Relaxed point defects in AgMg2AlTe4 (I-42m)

Each is one defect in a periodic cell, named by the atoms that it adds and removes. Nearby atoms may have rearranged, and its site needn't be the most stable one. Unless it was free, the lattice is the bulk crystal's, which may come from another functional.

Sb in place of one Te atom (Ag16Al16Mg32SbTe63, atomic moments summing to 0.5 μB), relaxed in r2SCAN+rVV10:
128
Lattice="0 -12.8043 -12.4136 -12.8043 0 -12.4136 12.8043 0 -12.4136" pbc="T T T"
Ag 0.007 -12.794 -37.203
Mg -3.182 -12.795 -34.129
Sb 1.51 -11.292 -32.539
Al 0.02 -12.783 -30.982
Ag -3.209 -9.616 -31.015
Te 4.838 -11.338 -29.596
Te 1.466 -7.966 -29.594
Te -1.577 -11.308 -29.503
Mg 6.371 -9.644 -27.964
Mg 3.16 -6.431 -27.962
Mg -0.047 -9.636 -27.933
Te 4.697 -8.106 -26.365
Te -4.737 -11.126 -26.324
Te 1.666 -11.138 -26.343
Te 8.074 -11.141 -26.338
Te -1.681 -8.074 -26.325
Te 1.664 -4.729 -26.336
Ag 6.375 -6.427 -24.856
Al -3.205 -9.607 -24.836
Al 3.187 -9.616 -24.841
Al 9.601 -9.611 -24.831
Ag -0.007 -6.398 -24.817
Al 3.191 -3.199 -24.829
Te -8.065 -11.129 -23.355
Te 8.053 -8.093 -23.351
Te 4.708 -4.749 -23.351
Te -1.682 -11.13 -23.337
Te 4.717 -11.128 -23.339
Te 11.138 -11.099 -23.308
Te -4.714 -8.073 -23.337
Te 1.675 -8.086 -23.339
Te -1.67 -4.708 -23.322
Te 1.704 -1.661 -23.307
Mg -6.391 -9.616 -21.756
Mg -9.533 -12.79 -21.673
Mg -0.003 -9.607 -21.731
Mg 6.394 -9.613 -21.724
Mg -3.192 -6.398 -21.729
Mg 3.191 -6.409 -21.724
Mg 0.008 -3.179 -21.715
Te -7.915 -7.915 -20.164
Te -4.883 -11.292 -20.132
Te 1.518 -11.286 -20.125
Te 7.919 -11.287 -20.119
Te -1.527 -7.934 -20.124
Te 4.872 -7.931 -20.122
Te 11.213 -7.9 -20.126
Te -4.875 -4.873 -20.125
Te 1.515 -4.884 -20.12
Te 7.918 -4.887 -20.122
Te 4.905 -1.595 -20.128
Te -1.505 -1.503 -20.102
Ag -9.587 -9.585 -18.651
Ag -3.205 -9.613 -18.622
Ag 3.195 -9.608 -18.617
Al -6.402 -6.399 -18.63
Al -0.005 -6.409 -18.625
Al 6.395 -6.41 -18.622
Ag -3.194 -3.191 -18.618
Ag 3.188 -3.212 -18.601
Ag 9.596 -3.208 -18.619
Te -1.524 -11.286 -17.127
Te 4.874 -11.285 -17.125
Te -4.904 -7.949 -17.136
Te 1.517 -7.93 -17.125
Te 7.916 -7.929 -17.12
Te -7.95 -4.901 -17.135
Te -1.541 -4.898 -17.127
Te 4.876 -4.891 -17.118
Te 11.278 -4.872 -17.11
Te 1.496 -1.577 -17.09
Te -4.902 -1.54 -17.125
Te 7.931 -1.526 -17.111
Mg 0.001 -9.611 -15.519
Mg 6.393 -9.607 -15.518
Mg -3.221 -6.426 -15.527
Mg 3.197 -6.411 -15.518
Mg 9.593 -6.405 -15.517
Mg -6.429 -3.219 -15.524
Mg -0.022 -3.236 -15.502
Mg 6.4 -3.212 -15.517
Mg 12.797 -3.189 -15.51
Mg -3.238 -0.024 -15.501
Mg 3.168 -0.046 -15.519
Te 1.674 -11.132 -13.913
Te -1.687 -8.09 -13.925
Te 4.723 -8.081 -13.914
Te -4.739 -4.738 -13.927
Te 1.678 -4.737 -13.911
Te 8.085 -4.72 -13.907
Te -8.091 -1.683 -13.921
Te -1.691 -1.69 -13.918
Te 4.73 -1.681 -13.912
Te 11.14 -1.663 -13.892
Al 3.199 -9.606 -12.418
Ag -0.017 -6.406 -12.426
Ag 6.402 -6.402 -12.413
Al -3.213 -3.213 -12.432
Al 3.196 -3.204 -12.422
Al 9.609 -3.193 -12.411
Ag -6.406 -0.015 -12.424
Ag -0.01 -0.01 -12.416
Ag 6.404 -0.005 -12.404
Te 1.675 -8.065 -10.943
Te -1.693 -4.733 -10.931
Te 4.729 -4.715 -10.923
Te -4.732 -1.693 -10.931
Te 1.674 -1.682 -10.923
Te 8.093 -1.668 -10.909
Mg 0.013 -9.534 -9.262
Mg -3.241 -6.397 -9.345
Mg 3.186 -6.393 -9.343
Mg -6.396 -3.243 -9.347
Mg -0.013 -3.207 -9.328
Mg 6.405 -3.192 -9.317
Mg -3.206 -0.013 -9.328
Mg 3.197 -0.003 -9.317
Te 1.513 -4.883 -7.718
Te -1.531 -1.531 -7.714
Te 4.871 -1.527 -7.71
Al -0.051 -6.388 -6.245
Ag 3.191 -3.204 -6.209
Al -6.389 -0.053 -6.247
Al -0.006 -0.006 -6.215
Al 6.394 -0.003 -6.212
Te 1.517 -1.525 -4.713
Mg -3.19 -0.007 -3.098
Mg 3.194 0 -3.106

Co in place of one Al atom (Ag6Al5CoMg12Te24, atomic moments summing to 3.3 μB), relaxed in r2SCAN+rVV10:
48
Lattice="3.2011 -9.6032 -6.2068 3.2011 9.6032 -6.2068 9.6032 -3.2011 6.2068" pbc="T T T"
Ag 6.403 -0.004 -12.392
Mg 6.382 -3.194 -9.286
Mg 9.601 0.013 -9.292
Te 7.927 -4.876 -7.695
Te 4.929 -1.478 -7.666
Te 11.281 -1.529 -7.693
Te 7.888 1.477 -7.676
Te 4.879 4.867 -7.696
Al 6.4 -6.411 -6.213
Ag 3.217 -3.195 -6.238
Ag 9.589 -3.19 -6.174
Co 6.411 0.007 -6.203
Al 12.817 -0.009 -6.195
Ag 3.212 3.181 -6.179
Te 7.925 -7.937 -4.716
Te 4.879 -4.882 -4.718
Te 11.289 -4.887 -4.707
Te 7.886 -1.482 -4.73
Te 14.332 -1.528 -4.679
Te 4.922 1.48 -4.733
Te 11.281 1.52 -4.716
Te 7.924 4.874 -4.721
Te 4.88 7.918 -4.686
Mg 3.228 -6.408 -3.083
Mg 9.598 -6.411 -3.115
Mg 6.405 -3.185 -3.128
Mg 12.814 -3.227 -3.076
Mg 3.199 0.018 -3.126
Mg 9.607 -0.026 -3.12
Mg 6.38 3.201 -3.122
Mg 12.81 3.192 -3.104
Mg 9.596 6.392 -3.101
Te 11.128 -8.086 -1.508
Te 8.07 -4.728 -1.523
Te 4.714 -1.675 -1.515
Te 11.128 -1.687 -1.485
Te 1.667 1.668 -1.503
Te 8.079 1.671 -1.526
Te 11.135 4.723 -1.498
Ag 6.397 -6.414 -0.035
Al 3.198 -3.193 -0.001
Al 9.589 -3.21 -0.002
Ag 6.405 -0.004 -0.025
Al 9.601 3.191 -0.02
Te 11.125 -4.73 1.487
Te 8.067 -1.686 1.495
Te 11.124 1.678 1.501
Mg 9.599 -0.01 3.095

Co in place of one Al atom (Ag6Al5CoMg12Te24, charge +2, atomic moments summing to 1.9 μB), loosely relaxed in r2SCAN+rVV10:
48
Lattice="3.2011 -9.6032 -6.2068 3.2011 9.6032 -6.2068 9.6032 -3.2011 6.2068" pbc="T T T"
Mg 6.399 -3.223 -9.281
Mg 9.587 -0.018 -9.262
Mg 6.393 3.198 -9.284
Te 7.943 -4.882 -7.672
Te 11.27 -1.54 -7.662
Te 4.869 4.875 -7.68
Te 4.927 -1.503 -7.586
Te 7.889 1.496 -7.58
Al 6.419 -6.458 -6.225
Ag 3.206 -3.231 -6.215
Ag 9.616 -3.212 -6.165
Co 6.403 0.002 -6.228
Al 12.825 -0.025 -6.185
Ag 3.203 3.205 -6.18
Te 7.866 -1.451 -4.788
Te 4.963 1.476 -4.797
Te 7.902 -7.953 -4.667
Te 4.874 -4.921 -4.741
Te 11.291 -4.908 -4.687
Te 14.353 -1.561 -4.678
Te 11.287 1.536 -4.738
Te 7.931 4.9 -4.739
Te 4.853 7.936 -4.679
Mg 6.355 -3.189 -3.152
Mg 3.198 -0.022 -3.17
Mg 9.6 -6.432 -3.094
Mg 12.806 -3.229 -3.072
Mg 9.611 0.02 -3.13
Mg 6.423 3.224 -3.128
Mg 9.598 6.397 -3.098
Te 8.064 -4.701 -1.553
Te 11.138 -8.106 -1.487
Te 11.136 -1.665 -1.488
Te 4.727 -1.645 -1.513
Te 1.698 1.652 -1.544
Te 8.051 1.656 -1.508
Te 11.14 4.738 -1.494
Ag 6.429 -6.368 -0.03
Al 3.191 -3.164 -0.003
Al 9.568 -3.18 -0.021
Ag 0.029 0.013 -0.017
Ag 6.385 0.013 0.019
Al 9.606 3.193 -0.045
Te 11.114 -4.735 1.435
Te 8.056 -1.679 1.497
Te 11.123 1.679 1.505
Mg 9.598 -6.395 3.096
Mg 9.601 -0.024 3.089

Co in place of one Al atom (Ag6Al5CoMg12Te24, charge -2, atomic moments summing to 1.9 μB), relaxed in r2SCAN+rVV10:
48
Lattice="3.2011 -9.6032 -6.2068 3.2011 9.6032 -6.2068 9.6032 -3.2011 6.2068" pbc="T T T"
Ag 6.397 -0.004 -12.366
Mg 6.337 -3.189 -9.288
Mg 9.567 0.083 -9.262
Mg 6.489 3.163 -9.255
Te 7.921 -4.857 -7.698
Te 4.825 -1.571 -7.736
Te 11.249 -1.543 -7.702
Te 7.916 1.505 -7.661
Te 4.89 4.865 -7.695
Co 6.35 -0.061 -6.334
Al 6.393 -6.374 -6.21
Al 12.772 -0.03 -6.188
Al 6.41 6.402 -6.194
Ag 9.508 -3.133 -6.085
Ag 3.302 3.137 -6.077
Te 7.934 -7.928 -4.74
Te 4.875 -4.862 -4.704
Te 11.263 -4.884 -4.745
Te 14.317 -1.514 -4.668
Te 7.858 -1.429 -4.72
Te 4.98 1.451 -4.724
Te 11.276 1.522 -4.691
Te 7.937 4.873 -4.694
Te 4.894 7.916 -4.672
Mg 6.48 -3.15 -3.159
Mg 9.598 -6.398 -3.123
Mg 12.806 -3.266 -3.079
Mg 9.58 -0.089 -3.131
Mg 3.27 0.083 -3.146
Mg 6.324 3.175 -3.138
Mg 12.826 3.184 -3.096
Mg 9.594 6.41 -3.098
Te 11.081 -8.12 -1.513
Te 8.111 -4.709 -1.502
Te 4.714 -1.696 -1.518
Te 11.176 -1.659 -1.474
Te 1.665 1.672 -1.487
Te 8.095 1.688 -1.543
Te 11.135 4.724 -1.498
Ag 6.401 -6.412 -0.081
Ag 12.775 -6.422 -0.065
Ag 6.416 -0.004 -0.056
Al 9.65 -3.198 -0.006
Al 9.591 3.186 -0.011
Te 11.144 -4.72 1.526
Te 8.09 -1.683 1.492
Te 11.125 1.659 1.468
Mg 9.613 0.004 3.102

Co in place of one Al atom (Ag6Al5CoMg12Te24, charge -4, atomic moments summing to 2.6 μB), relaxed in r2SCAN+rVV10:
48
Lattice="3.2011 -9.6032 -6.2068 3.2011 9.6032 -6.2068 9.6032 -3.2011 6.2068" pbc="T T T"
Mg 6.331 -3.151 -9.305
Mg 9.569 0.055 -9.243
Mg 6.467 3.149 -9.241
Te 7.926 -4.852 -7.756
Te 4.794 -1.607 -7.691
Te 11.221 -1.544 -7.646
Te 7.945 1.529 -7.646
Te 4.898 4.854 -7.646
Co 6.35 -0.055 -6.367
Al 6.406 -6.351 -6.186
Ag 9.476 -3.143 -6.083
Al 12.761 -0.009 -6.07
Ag 3.29 3.103 -6.093
Al 6.43 6.395 -6.107
Te 7.924 -7.961 -4.733
Te 4.83 -4.856 -4.696
Te 11.263 -4.876 -4.747
Te 14.43 -1.593 -4.692
Te 7.816 -1.432 -4.725
Te 4.974 1.42 -4.727
Te 11.179 1.649 -4.684
Te 8.007 4.812 -4.693
Te 4.851 7.969 -4.685
Mg 6.45 -3.161 -3.156
Mg 3.268 0.024 -3.153
Mg 9.565 -0.042 -3.183
Mg 6.353 3.157 -3.164
Mg 9.6 -6.418 -3.141
Mg 12.874 -3.263 -3.118
Mg 12.826 3.156 -3.064
Mg 9.549 6.431 -3.063
Te 11.217 -1.621 -1.61
Te 11.048 -8.133 -1.542
Te 8.188 -4.643 -1.543
Te 4.718 -1.709 -1.504
Te 1.699 1.709 -1.549
Te 8.072 1.666 -1.505
Te 11.126 4.726 -1.491
Ag 6.462 -6.324 -0.163
Ag 12.722 -6.489 -0.048
Al 9.734 -3.126 0.045
Ag 0.055 0.013 -0.041
Ag 6.389 -0.026 -0.003
Al 9.59 3.186 0
Te 8.014 -1.678 1.528
Te 11.131 1.651 1.464
Te 11.168 -4.806 1.553
Mg 9.563 0.012 3.08

Co in place of one Al atom (Ag6Al5CoMg12Te24, charge -3, atomic moments summing to 1.5 μB), loosely relaxed in r2SCAN+rVV10:
48
Lattice="3.2011 -9.6032 -6.2068 3.2011 9.6032 -6.2068 9.6032 -3.2011 6.2068" pbc="T T T"
Ag 6.394 0 -12.369
Mg 6.328 -3.168 -9.302
Mg 6.489 3.152 -9.267
Te 7.891 -4.854 -7.7
Te 4.845 -1.545 -7.725
Te 11.255 -1.512 -7.696
Te 4.907 4.875 -7.69
Te 7.873 1.468 -7.645
Co 6.336 -0.08 -6.263
Al 6.366 -6.378 -6.181
Al 6.43 6.4 -6.153
Ag 9.481 -3.107 -6.099
Al 12.772 0.006 -6.149
Ag 3.326 3.135 -6.088
Te 7.939 -7.95 -4.753
Te 11.245 -4.858 -4.761
Te 4.835 -4.834 -4.708
Te 14.333 -1.532 -4.683
Te 7.86 -1.422 -4.674
Te 4.974 1.456 -4.683
Te 11.221 1.565 -4.688
Te 7.965 4.83 -4.693
Te 4.874 7.933 -4.687
Mg 9.611 -6.422 -3.151
Mg 6.355 -9.511 -3.067
Mg 12.824 -3.274 -3.102
Mg 6.456 -3.162 -3.146
Mg 9.603 -0.081 -3.104
Mg 3.252 0.055 -3.134
Mg 6.333 3.183 -3.113
Mg 12.82 3.178 -3.095
Mg 9.579 6.421 -3.103
Te 11.081 -8.112 -1.522
Te 8.127 -4.724 -1.526
Te 4.714 -1.7 -1.507
Te 11.181 -1.692 -1.466
Te 1.646 1.688 -1.516
Te 8.099 1.687 -1.52
Te 11.124 4.726 -1.497
Ag 6.376 -6.429 -0.123
Ag 12.789 -6.405 -0.089
Al 9.648 -3.225 0.029
Ag 6.42 -0.005 -0.041
Al 9.588 3.189 0.011
Te 11.167 -4.764 1.523
Te 8.065 -1.681 1.48
Te 11.141 1.651 1.461
Mg 9.58 0.014 3.074

Co in place of one Al atom (Ag6Al5CoMg12Te24, charge -1, atomic moments summing to 2.6 μB), relaxed in r2SCAN+rVV10:
48
Lattice="3.2011 -9.6032 -6.2068 3.2011 9.6032 -6.2068 9.6032 -3.2011 6.2068" pbc="T T T"
Ag 6.398 -0.005 -12.385
Mg 6.366 -3.18 -9.277
Mg 9.581 0.036 -9.291
Mg 6.446 3.174 -9.285
Te 7.927 -4.872 -7.7
Te 4.909 -1.496 -7.69
Te 11.272 -1.53 -7.713
Te 7.906 1.494 -7.695
Te 4.877 4.865 -7.71
Al 6.398 -6.392 -6.211
Ag 9.575 -3.174 -6.155
Co 6.409 -0.001 -6.201
Al 12.794 -0.012 -6.2
Ag 3.232 3.171 -6.152
Al 6.401 6.393 -6.208
Te 7.93 -7.93 -4.725
Te 4.872 -4.876 -4.712
Te 11.282 -4.882 -4.714
Te 7.901 -1.5 -4.709
Te 14.317 -1.519 -4.687
Te 4.907 1.494 -4.712
Te 11.275 1.518 -4.706
Te 7.928 4.867 -4.708
Te 4.887 7.91 -4.694
Mg 9.598 -6.402 -3.112
Mg 6.431 -3.184 -3.133
Mg 12.826 -3.243 -3.07
Mg 3.223 0.035 -3.129
Mg 9.589 -0.049 -3.124
Mg 6.358 3.182 -3.125
Mg 9.596 6.397 -3.105
Te 11.114 -8.088 -1.501
Te 8.079 -4.727 -1.502
Te 4.713 -1.69 -1.515
Te 11.14 -1.679 -1.491
Te 1.666 1.67 -1.495
Te 8.088 1.679 -1.525
Te 11.13 4.72 -1.5
Ag 6.383 -6.431 -0.054
Ag 12.827 -6.382 -0.061
Al 9.615 -3.207 -0.005
Ag 6.406 -0.007 -0.037
Al 9.597 3.191 -0.005
Te 11.132 -4.73 1.501
Te 8.08 -1.683 1.494
Te 11.128 1.676 1.497
Mg 9.609 -6.413 3.1
Mg 9.603 0.001 3.102

Co in place of one Al atom (Ag6Al5CoMg12Te24, charge +1, atomic moments summing to 1.2 μB), loosely relaxed in r2SCAN+rVV10:
48
Lattice="3.2011 -9.6032 -6.2068 3.2011 9.6032 -6.2068 9.6032 -3.2011 6.2068" pbc="T T T"
Mg 6.395 -3.222 -9.286
Mg 9.574 -0.018 -9.26
Mg 6.393 3.168 -9.274
Te 7.932 -4.907 -7.694
Te 11.266 -1.545 -7.675
Te 4.869 4.867 -7.691
Te 4.905 -1.525 -7.619
Te 7.899 1.497 -7.586
Co 6.391 -0.019 -6.267
Al 6.407 -6.459 -6.221
Ag 9.581 -3.208 -6.183
Al 12.815 -0.03 -6.188
Ag 3.214 3.171 -6.187
Te 7.847 -1.447 -4.793
Te 4.97 1.453 -4.798
Te 7.899 -7.958 -4.671
Te 4.862 -4.931 -4.732
Te 11.274 -4.905 -4.7
Te 14.34 -1.562 -4.684
Te 11.29 1.531 -4.73
Te 7.935 4.892 -4.728
Te 4.857 7.928 -4.686
Mg 6.352 -3.189 -3.159
Mg 3.21 -0.029 -3.176
Mg 9.592 -6.428 -3.096
Mg 12.802 -3.242 -3.079
Mg 9.593 0.013 -3.142
Mg 6.423 3.193 -3.139
Mg 9.599 6.394 -3.097
Te 1.698 1.642 -1.552
Te 11.123 -8.113 -1.496
Te 8.061 -4.696 -1.55
Te 4.713 -1.667 -1.515
Te 11.123 -1.673 -1.511
Te 8.061 1.657 -1.503
Te 11.134 4.725 -1.5
Ag 6.426 -6.379 -0.037
Ag 12.802 -6.436 -0.018
Al 3.19 -3.187 0.002
Al 9.573 -3.184 -0.02
Ag 0.021 0.007 -0.016
Ag 6.377 0.001 0.005
Al 9.606 3.187 -0.028
Te 11.109 -4.74 1.443
Te 8.059 -1.68 1.497
Te 11.134 1.664 1.5
Mg 9.601 -6.404 3.099
Mg 9.601 -0.021 3.092

Co in place of one Al atom (Ag6Al5CoMg12Te24, charge +3, atomic moments summing to 2.5 μB), loosely relaxed in r2SCAN+rVV10:
48
Lattice="3.2011 -9.6032 -6.2068 3.2011 9.6032 -6.2068 9.6032 -3.2011 6.2068" pbc="T T T"
Mg 6.395 -3.217 -9.275
Mg 9.588 -0.011 -9.266
Mg 6.384 3.199 -9.294
Te 7.951 -4.863 -7.661
Te 11.275 -1.541 -7.673
Te 4.856 4.865 -7.681
Te 4.922 -1.493 -7.562
Te 7.874 1.503 -7.56
Al 6.41 -6.435 -6.236
Ag 3.204 -3.217 -6.208
Ag 9.635 -3.207 -6.159
Co 6.409 -0.001 -6.216
Al 12.822 -0.03 -6.187
Ag 3.204 3.197 -6.169
Te 7.868 -1.454 -4.797
Te 4.968 1.473 -4.794
Te 11.271 1.528 -4.752
Te 7.893 -7.944 -4.691
Te 4.869 -4.916 -4.741
Te 11.299 -4.903 -4.681
Te 14.358 -1.565 -4.694
Te 7.919 4.891 -4.747
Te 4.854 7.934 -4.693
Mg 6.358 -3.189 -3.151
Mg 3.202 -0.023 -3.169
Mg 9.605 -6.434 -3.102
Mg 12.811 -3.215 -3.075
Mg 9.61 0.017 -3.122
Mg 6.413 3.218 -3.113
Mg 12.789 3.188 -3.123
Mg 9.599 6.392 -3.112
Te 11.138 -8.098 -1.471
Te 8.051 -4.714 -1.546
Te 4.728 -1.651 -1.496
Te 11.14 -1.66 -1.485
Te 1.706 1.652 -1.541
Te 8.063 1.663 -1.482
Te 11.145 4.73 -1.499
Ag 6.416 -6.37 -0.023
Al 3.179 -3.178 -0.018
Al 9.581 -3.193 -0.045
Ag 0.033 0.009 -0.029
Ag 6.388 0.012 0.023
Al 9.619 3.202 -0.026
Te 11.109 -4.737 1.437
Te 8.071 -1.682 1.472
Te 11.13 1.677 1.51
Mg 9.603 -0.02 3.093
